Relaxed crystal structures

Sr5CoP4 (P-4m2), relaxed in r2SCAN:
{"group": "P-4m2", "cell": {"a": 4.306, "c": 14.844}, "sites": [["Sr", "1a", 0, 0, 0], ["Sr", "2g", 0, 0.5, 0.201], ["Sr", "2g", 0, 0.5, 0.635], ["Co", "1c", 0.5, 0.5, 0.5], ["P", "2g", 0, 0.5, 0.4144], ["P", "2g", 0, 0.5, 0.8501]]}

Sr5CoP4 (P21), relaxed in r2SCAN:
{"group": "P2_1", "cell": {"a": 10.215, "b": 7.399, "c": 9.341, "beta": 125.29}, "sites": [["Co", "2a", 0.6617, 0.25, 0.3514], ["P", "2a", 0.6186, 0.5772, 0.3207], ["P", "2a", 0.8205, 0.1477, 0.2538], ["P", "2a", 0.3673, 0.1498, 0.1681], ["P", "2a", 0.7866, 0.1702, 0.6463], ["Sr", "2a", 0.2614, 0.5342, 0.0979], ["Sr", "2a", 0.8628, 0.5604, 0.7053], ["Sr", "2a", 0.474, 0.3839, 0.5326], ["Sr", "2a", -0.0763, 0.5544, 0.3257], ["Sr", "2a", 0.4806, 0.3865, 0.9438]]}

Sr5CoP4 (Cmcm), relaxed in r2SCAN:
{"group": "Cmcm", "cell": {"a": 21.768, "b": 7.549, "c": 15.205}, "sites": [["P", "4a", 0, 0, 0], ["P", "8e", 0.1987, 0, 0], ["P", "4c", 0, 0.3621, 0.25], ["P", "8g", 0.1831, 0.3525, 0.25], ["P", "8g", 0.398, 0.2904, 0.25], ["Co", "8g", 0.0927, 0.4925, 0.25], ["Sr", "8f", 0, 0.6955, 0.1248], ["Sr", "16h", 0.2158, 0.6899, 0.1248], ["Sr", "16h", 0.3991, 0.6214, 0.1245]]}

Sr5CoP4 (Cmc21), relaxed in r2SCAN:
{"group": "Cmc2_1", "cell": {"a": 4.387, "b": 31.799, "c": 8.382}, "sites": [["Sr", "4a", 0, 0.0012, 0], ["P", "4a", 0.5, -0.0051, 0.2495], ["P", "4a", 0, 0.1242, 0.0129], ["P", "4a", 0, 0.1255, 0.4877], ["Co", "4a", 0, 0.1577, 0.2449], ["P", "4a", 0, 0.2314, 0.2545], ["Sr", "4a", 0.5, 0.0877, 0.2564], ["Sr", "4a", 0.5, 0.0962, 0.7481], ["Sr", "4a", 0.5, 0.1995, 0.0186], ["Sr", "4a", 0.5, 0.1993, 0.4907]]}

Sr4CoP3 (P21/m), relaxed in r2SCAN:
{"group": "P2_1/m", "cell": {"a": 12.356, "b": 4.341, "c": 8.488, "beta": 99.32}, "sites": [["P", "2e", 0.0444, 0.25, 0.2597], ["Co", "2e", 0.2297, 0.25, 0.2915], ["P", "2e", 0.3394, 0.25, 0.0935], ["P", "2e", 0.3304, 0.25, 0.5734], ["Sr", "2e", 0.133, 0.75, 0.0451], ["Sr", "2e", 0.1354, 0.75, 0.5176], ["Sr", "2e", 0.4076, 0.75, 0.3552], ["Sr", "2e", 0.3886, 0.75, 0.8462]]}

Sr5CoP4 (P21/m), relaxed in r2SCAN:
{"group": "P2_1/m", "cell": {"a": 4.306, "b": 15.209, "c": 8.437, "beta": 90.42}, "sites": [["Sr", "2e", 0.2453, 0.25, 0.2152], ["Sr", "4f", 0.2486, 0.5966, 0.5249], ["Sr", "4f", 0.2504, 0.0925, 0.8877], ["Co", "2e", 0.697, 0.25, 0.7101], ["P", "2e", 0.2178, 0.25, 0.5983], ["P", "2e", 0.7455, 0.25, 0.9675], ["P", "4f", 0.2493, 0.0363, 0.2511]]}

Sr5ZnP4 (Pmmn), no spin, relaxed in r2SCAN:
{"group": "Pmmn", "origin": 2, "cell": {"a": 4.322, "b": 14.989, "c": 8.637}, "sites": [["Sr", "2a", 0.25, 0.25, 0.2146], ["Sr", "4e", 0.25, 0.0934, 0.8924], ["Sr", "4e", 0.25, 0.597, 0.5331], ["Zn", "2b", 0.25, 0.75, 0.2728], ["P", "2a", 0.25, 0.25, 0.584], ["P", "2b", 0.25, 0.75, 0.0132], ["P", "4e", 0.25, 0.0299, 0.2527]]}

Sr5ZnP4 (Cmcm), no spin, relaxed in r2SCAN:
{"group": "Cmcm", "cell": {"a": 4.336, "b": 32.012, "c": 8.495}, "sites": [["Sr", "4a", 0, 0, 0], ["Sr", "4c", 0, 0.4037, 0.25], ["Sr", "4c", 0, 0.5859, 0.25], ["Sr", "8f", 0, 0.3015, 0.5074], ["Zn", "4c", 0, 0.1591, 0.25], ["P", "4c", 0, 0.2325, 0.25], ["P", "4c", 0, 0.4947, 0.25], ["P", "8f", 0, 0.1244, 0.0081]]}

Sr5CoP4 (C2/m), relaxed in r2SCAN:
{"group": "C2/m", "cell": {"a": 14.704, "b": 4.383, "c": 18.285, "beta": 91.17}, "sites": [["P", "2a", 0, 0, 0], ["P", "2c", 0, 0, 0.5], ["Co", "4i", 0.6804, 0, 0.2499], ["P", "4i", 0.7682, 0, 0.1525], ["P", "4i", 0.5297, 0, 0.2364], ["P", "4i", 0.7426, 0, 0.3717], ["Sr", "4i", 0.3929, 0, 0.0741], ["Sr", "4i", 0.1127, 0, 0.1365], ["Sr", "4i", 0.0838, 0, 0.3525], ["Sr", "4i", 0.333, 0, 0.2698], ["Sr", "4i", 0.3595, 0, 0.4717]]}

Sr5CoP4 (P-1), relaxed in r2SCAN:
{"group": "P-1", "cell": {"a": 39.572, "b": 7.725, "c": 7.843, "alpha": 90.03, "beta": 86.15, "gamma": 87.23}, "sites": [["Sr", "2i", 0.0296, 0.8509, 0.6522], ["Sr", "2i", 0.0296, 0.6344, 0.1523], ["P", "2i", 0.0412, 0.9888, 0.2858], ["P", "2i", 0.0412, 0.4908, 0.7858], ["Sr", "2i", 0.0717, 0.2734, 0.4962], ["Sr", "2i", 0.0717, 0.1911, -0.0038], ["P", "2i", 0.1022, 0.9748, 0.706], ["P", "2i", 0.1022, 0.4745, 0.2061], ["Sr", "2i", 0.1137, 0.8281, 0.3411], ["Sr", "2i", 0.1137, 0.6157, 0.8412], ["Sr", "2i", 0.1731, 0.3183, 0.1453], ["Sr", "2i", 0.1731, 0.0958, 0.6454], ["P", "2i", 0.1842, 0.4559, 0.7753], ["P", "2i", 0.1842, 0.9528, 0.2753], ["Sr", "2i", 0.2173, 0.7383, -0.0138], ["Sr", "2i", 0.2172, 0.654, 0.4862], ["P", "2i", 0.2476, 0.4376, 0.195], ["P", "2i", 0.2476, 0.9397, 0.6951], ["Sr", "2i", 0.255, 0.2953, 0.8299], ["Sr", "2i", 0.255, 0.0784, 0.3301], ["Sr", "2i", 0.3186, 0.7708, 0.6131], ["Sr", "2i", 0.3187, 0.5708, 0.1131], ["P", "2i", 0.3238, 0.9155, 0.2556], ["P", "2i", 0.3238, 0.4236, 0.7555], ["Sr", "2i", 0.3473, 0.2048, 0.4651], ["Sr", "2i", 0.3472, 0.1224, -0.035], ["P", "2i", 0.3899, 0.9289, 0.6762], ["P", "2i", 0.3902, 0.377, 0.176], ["Sr", "2i", 0.4256, 0.6461, 0.3997], ["Sr", "2i", 0.4259, 0.6424, 0.8993], ["Sr", "2i", 0.4353, 0.1363, 0.3966], ["Sr", "2i", 0.4352, 0.1455, 0.8965], ["P", "2i", 0.471, 0.8789, 0.134], ["P", "2i", 0.4749, 0.8807, 0.6336], ["P", "2i", 0.4747, 0.382, 0.1344], ["P", "2i", 0.4709, 0.3854, 0.6343], ["Co", "2i", 0.5004, 0.1251, 0.1242], ["Co", "2i", 0.5004, 0.1293, 0.6259], ["Co", "2i", 0.5001, 0.6234, 0.1252], ["Co", "2i", 0.5, 0.6229, 0.6243]]}

Sr5CoP4 (Cmmm), relaxed in r2SCAN:
{"group": "Cmmm", "cell": {"a": 17.216, "b": 15.545, "c": 4.56}, "sites": [["Co", "4g", 0.0732, 0, 0], ["P", "4g", 0.1988, 0, 0], ["P", "4i", 0, 0.1159, 0], ["Sr", "8q", 0.1175, 0.1248, 0.5], ["Sr", "4h", 0.3199, 0, 0.5], ["Sr", "4i", 0, 0.3134, 0], ["P", "8q", 0.1349, 0.3137, 0.5], ["Sr", "4e", 0.25, 0.25, 0]]}

Sr5CoP4 (P1), relaxed in r2SCAN:
{"group": "P1", "cell": {"a": 39.118, "b": 7.7, "c": 7.786, "alpha": 90.01, "beta": 87.15, "gamma": 87.2}, "sites": [["Sr", "1a", 0.029, 0.854, 0.657], ["Sr", "1a", 0.029, 0.6362, 0.157], ["P", "1a", 0.0396, 0.9948, 0.2928], ["P", "1a", 0.0396, 0.4902, 0.7928], ["Sr", "1a", 0.0717, 0.2778, 0.5012], ["Sr", "1a", 0.0717, 0.1913, 0.0012], ["P", "1a", 0.1035, 0.9782, 0.7092], ["P", "1a", 0.1035, 0.475, 0.2092], ["Sr", "1a", 0.1143, 0.8326, 0.3455], ["Sr", "1a", 0.1143, 0.6153, 0.8456], ["Sr", "1a", 0.1708, 0.0959, 0.8221], ["Sr", "1a", 0.1708, 0.3239, 0.3221], ["P", "1a", 0.181, 0.9542, 0.1848], ["P", "1a", 0.181, 0.4606, 0.6847], ["Sr", "1a", 0.2161, 0.6536, 0.9567], ["Sr", "1a", 0.2161, 0.7437, 0.4568], ["P", "1a", 0.2477, 0.9366, 0.7369], ["P", "1a", 0.2478, 0.4452, 0.2367], ["Sr", "1a", 0.2533, 0.0848, 0.094], ["Sr", "1a", 0.2533, 0.2939, 0.5938], ["Sr", "1a", 0.3149, 0.7724, 0.5775], ["Sr", "1a", 0.315, 0.5757, 0.0775], ["P", "1a", 0.3179, 0.9272, 0.2229], ["P", "1a", 0.3179, 0.4196, 0.7228], ["Sr", "1a", 0.3453, 0.2108, 0.423], ["Sr", "1a", 0.3451, 0.122, 0.9228], ["P", "1a", 0.3889, 0.9292, 0.6397], ["P", "1a", 0.3891, 0.382, 0.1395], ["Sr", "1a", 0.4256, 0.6485, 0.3685], ["Sr", "1a", 0.4259, 0.645, 0.868], ["Sr", "1a", 0.4348, 0.1394, 0.3664], ["Sr", "1a", 0.4346, 0.1479, 0.8663], ["P", "1a", 0.4712, 0.8818, 0.1067], ["P", "1a", 0.4752, 0.8829, 0.6067], ["P", "1a", 0.4749, 0.3848, 0.1073], ["P", "1a", 0.4711, 0.3878, 0.607], ["Co", "1a", 0.501, 0.1276, 0.0992], ["Co", "1a", 0.501, 0.1313, 0.6014], ["Co", "1a", 0.5007, 0.6263, 0.1007], ["Co", "1a", 0.5008, 0.625, 0.5993], ["Co", "1a", 0.5005, 0.8775, 0.8512], ["Co", "1a", 0.5004, 0.8732, 0.349], ["Co", "1a", 0.5007, 0.3788, 0.8497], ["Co", "1a", 0.5007, 0.3796, 0.351], ["P", "1a", 0.5302, 0.1234, 0.8424], ["P", "1a", 0.5262, 0.1216, 0.3444], ["P", "1a", 0.5265, 0.6202, 0.8439], ["P", "1a", 0.5304, 0.617, 0.342], ["Sr", "1a", 0.5668, 0.8651, 0.0835], ["Sr", "1a", 0.5666, 0.8577, 0.5831], ["Sr", "1a", 0.5756, 0.3562, 0.081], ["Sr", "1a", 0.5759, 0.3602, 0.5807], ["P", "1a", 0.6126, 0.0756, 0.3336], ["P", "1a", 0.6123, 0.6228, 0.8338], ["Sr", "1a", 0.6563, 0.7935, 0.0952], ["Sr", "1a", 0.6562, 0.8822, 0.5951], ["P", "1a", 0.6837, 0.0771, 0.8812], ["P", "1a", 0.6837, 0.5849, 0.3815], ["Sr", "1a", 0.6865, 0.232, 0.2346], ["Sr", "1a", 0.6865, 0.4286, 0.7346], ["Sr", "1a", 0.7482, 0.9193, 0.7197], ["Sr", "1a", 0.7482, 0.7104, 0.2199], ["P", "1a", 0.7538, 0.0678, 0.36], ["P", "1a", 0.7537, 0.5592, 0.8601], ["Sr", "1a", 0.7854, 0.3507, 0.5641], ["Sr", "1a", 0.7854, 0.2605, 0.0641], ["P", "1a", 0.8205, 0.0501, 0.7747], ["P", "1a", 0.8205, 0.5437, 0.2747], ["Sr", "1a", 0.8307, 0.9085, 0.4069], ["Sr", "1a", 0.8307, 0.6803, 0.907], ["Sr", "1a", 0.8872, 0.1717, 0.9022], ["Sr", "1a", 0.8872, 0.389, 0.4022], ["P", "1a", 0.8981, 0.0261, 0.2605], ["P", "1a", 0.898, 0.5292, 0.7605], ["Sr", "1a", 0.9298, 0.7265, 0.0367], ["Sr", "1a", 0.9298, 0.813, 0.5367], ["P", "1a", 0.9619, 0.0095, 0.8123], ["P", "1a", 0.9619, 0.5141, 0.3123], ["Sr", "1a", 0.9725, 0.1502, 0.1712], ["Sr", "1a", 0.9725, 0.3681, 0.6712]]}

Sr5ZnP4 (P1), no spin, relaxed in r2SCAN:
{"group": "P1", "cell": {"a": 39.533, "b": 7.78, "c": 8.024, "alpha": 90, "beta": 92.89, "gamma": 87.2}, "sites": [["Sr", "1a", 0.029, 0.854, 0.657], ["Sr", "1a", 0.029, 0.6415, 0.1569], ["P", "1a", 0.0391, 0.9973, 0.3034], ["P", "1a", 0.0391, 0.4932, 0.8033], ["Sr", "1a", 0.0704, 0.2826, 0.5257], ["Sr", "1a", 0.0703, 0.1924, 0.0257], ["P", "1a", 0.1015, 0.9831, 0.7477], ["P", "1a", 0.1015, 0.4764, 0.2476], ["Sr", "1a", 0.1114, 0.8315, 0.3955], ["Sr", "1a", 0.1113, 0.623, 0.8954], ["Sr", "1a", 0.167, 0.1092, 0.9078], ["Sr", "1a", 0.167, 0.3179, 0.4076], ["P", "1a", 0.1765, 0.9566, 0.2654], ["P", "1a", 0.1765, 0.4657, 0.7651], ["Sr", "1a", 0.2077, 0.6587, 1.0591], ["Sr", "1a", 0.2078, 0.748, 0.5591], ["P", "1a", 0.2396, 0.9455, 0.8506], ["P", "1a", 0.2396, 0.4455, 0.3503], ["Sr", "1a", 0.2492, 0.0807, 0.2148], ["Sr", "1a", 0.2491, 0.3054, 0.7147], ["Sr", "1a", 0.3043, 0.781, 0.7073], ["Sr", "1a", 0.3043, 0.5786, 0.2064], ["P", "1a", 0.3164, 0.9198, 0.3544], ["P", "1a", 0.3163, 0.4332, 0.8539], ["Sr", "1a", 0.3404, 0.2094, 0.5704], ["Sr", "1a", 0.3405, 0.1324, 1.0706], ["P", "1a", 0.3725, 0.9219, 0.8061], ["P", "1a", 0.3723, 0.4044, 0.3054], ["Sr", "1a", 0.3966, 0.6958, 0.5226], ["Sr", "1a", 0.3975, 0.6189, 1.0234], ["Sr", "1a", 0.433, 0.172, 0.3332], ["Sr", "1a", 0.4331, 0.1265, 0.8318], ["P", "1a", 0.4635, 0.8891, 0.0958], ["P", "1a", 0.4647, 0.8891, 0.5831], ["P", "1a", 0.4651, 0.3861, 0.0836], ["P", "1a", 0.4637, 0.3952, 0.5968], ["Zn", "1a", 0.5035, 0.1353, 0.1007], ["Zn", "1a", 0.5023, 0.1354, 0.597], ["Zn", "1a", 0.5001, 0.6285, 0.0977], ["Zn", "1a", 0.501, 0.6256, 0.6007], ["Zn", "1a", 0.4995, 0.8691, 0.8497], ["Zn", "1a", 0.5005, 0.882, 0.3468], ["Zn", "1a", 0.5027, 0.3792, 0.8479], ["Zn", "1a", 0.5014, 0.3873, 0.3507], ["P", "1a", 0.538, 0.1133, 0.8517], ["P", "1a", 0.5396, 0.1304, 0.3646], ["P", "1a", 0.5388, 0.6157, 0.8656], ["P", "1a", 0.5376, 0.6234, 0.3519], ["Sr", "1a", 0.5699, 0.8828, 0.1179], ["Sr", "1a", 0.5696, 0.837, 0.6169], ["Sr", "1a", 0.605, 0.3894, 0.3252], ["Sr", "1a", 0.6065, 0.3091, 0.8238], ["P", "1a", 0.6305, 0.0863, 0.1214], ["P", "1a", 0.6303, 0.6036, 0.6202], ["Sr", "1a", 0.6623, 0.7983, -0.0986], ["Sr", "1a", 0.6623, 0.8757, 0.4018], ["P", "1a", 0.686, 0.0891, 0.6977], ["P", "1a", 0.6867, 0.5756, 0.1971], ["Sr", "1a", 0.6985, 0.2277, 0.0565], ["Sr", "1a", 0.6984, 0.4298, 0.555], ["Sr", "1a", 0.7534, 0.9285, 0.5918], ["Sr", "1a", 0.7536, 0.7039, 0.0915], ["P", "1a", 0.7632, 0.0637, 0.2325], ["P", "1a", 0.7631, 0.5636, 0.7318], ["Sr", "1a", 0.795, 0.3506, 0.4566], ["Sr", "1a", 0.795, 0.2613, -0.0431], ["P", "1a", 0.8261, 0.0525, 0.6785], ["P", "1a", 0.8263, 0.5436, 0.1781], ["Sr", "1a", 0.8357, 0.9, 0.3257], ["Sr", "1a", 0.8357, 0.6912, 0.8252], ["Sr", "1a", 0.8913, 0.1776, 0.8407], ["Sr", "1a", 0.8914, 0.3862, 0.3406], ["P", "1a", 0.9012, 0.0261, 0.198], ["P", "1a", 0.9012, 0.5328, 0.6978], ["Sr", "1a", 0.9323, 0.7266, -0.0086], ["Sr", "1a", 0.9324, 0.8167, 0.4914], ["P", "1a", 0.9636, 0.0119, 0.7847], ["P", "1a", 0.9636, 0.516, 0.2846], ["Sr", "1a", 0.9737, 0.1551, 0.1432], ["Sr", "1a", 0.9737, 0.3676, 0.6432]]}

Sr5CoP4 (P-1), relaxed in r2SCAN:
{"group": "P-1", "cell": {"a": 35.7, "b": 7.842, "c": 7.929, "alpha": 90.92, "beta": 92.76, "gamma": 86.69}, "sites": [["Sr", "2i", 0.0309, 0.9028, 0.7035], ["Sr", "2i", 0.0315, 0.5808, 0.2038], ["P", "2i", 0.0466, 0.9403, 0.3193], ["P", "2i", 0.0459, 0.5367, 0.8121], ["Sr", "2i", 0.1008, 0.3096, 0.6261], ["Sr", "2i", 0.1007, 0.1321, 0.1325], ["P", "2i", 0.1257, 0.9856, 0.7958], ["P", "2i", 0.126, 0.4508, 0.2886], ["Sr", "2i", 0.1157, 0.7779, 0.4755], ["Sr", "2i", 0.1148, 0.6614, 0.9734], ["P", "2i", 0.1769, 0.9474, 0.301], ["P", "2i", 0.1773, 0.4715, 0.7951], ["Sr", "2i", 0.1949, 0.1307, 0.9756], ["Sr", "2i", 0.1965, 0.2828, 0.4731], ["Sr", "2i", 0.2026, 0.6143, 0.1483], ["Sr", "2i", 0.2026, 0.7998, 0.6574], ["Sr", "2i", 0.262, 0.9391, 0.3199], ["Sr", "2i", 0.2622, 0.4351, 0.8186], ["P", "2i", 0.2663, 0.5387, 0.427], ["P", "2i", 0.265, 0.0627, 0.6973], ["P", "2i", 0.2654, 0.3299, 0.2207], ["P", "2i", 0.2658, 0.8113, 0.9496], ["Sr", "2i", 0.3248, 0.0943, 0.0143], ["Sr", "2i", 0.326, 0.2427, 0.5174], ["Sr", "2i", 0.3258, 0.5965, 0.1544], ["Sr", "2i", 0.3248, 0.7474, 0.6564], ["P", "2i", 0.3557, 0.9125, 0.3417], ["P", "2i", 0.3555, 0.4127, 0.8417], ["Sr", "2i", 0.4279, 0.1344, 0.3565], ["Sr", "2i", 0.4276, 0.1527, 0.8556], ["Sr", "2i", 0.4278, 0.6529, 0.3627], ["Sr", "2i", 0.4276, 0.6351, 0.8636], ["P", "2i", 0.4701, 0.8819, 0.1165], ["P", "2i", 0.47, 0.8834, 0.6213], ["P", "2i", 0.4699, 0.3838, 0.1208], ["P", "2i", 0.4699, 0.3821, 0.6159], ["Co", "2i", 0.4996, 0.1253, 0.1246], ["Co", "2i", 0.5003, 0.1249, 0.6247], ["Co", "2i", 0.5004, 0.6248, 0.1253], ["Co", "2i", 0.4997, 0.625, 0.6253]]}

Sr5CoP4 (Pnma), relaxed in r2SCAN:
{"group": "Pnma", "cell": {"a": 8, "b": 16.209, "c": 8.209}, "sites": [["Sr", "4c", 0.2419, 0.25, 0.0158], ["Sr", "8d", 0.0042, 0.5679, 0.2988], ["Sr", "8d", 0.134, 0.6179, 0.8698], ["Co", "4c", 0.1556, 0.25, 0.62], ["P", "4c", 0.0873, 0.25, 0.3631], ["P", "4c", 0.4227, 0.25, 0.6909], ["P", "8d", 0.2232, 0.0462, 0.0548]]}

Sr5ZnP4 (Pnma), no spin, relaxed in r2SCAN:
{"group": "Pnma", "cell": {"a": 8.119, "b": 16.212, "c": 8.241}, "sites": [["Sr", "4c", 0.2476, 0.25, 0.0068], ["Sr", "8d", 0.012, 0.5616, 0.2891], ["Sr", "8d", 0.1327, 0.6231, 0.8632], ["Zn", "4c", 0.1338, 0.25, 0.6177], ["P", "4c", 0.0842, 0.25, 0.3462], ["P", "4c", 0.4217, 0.25, 0.6734], ["P", "8d", 0.2253, 0.0447, 0.05]]}
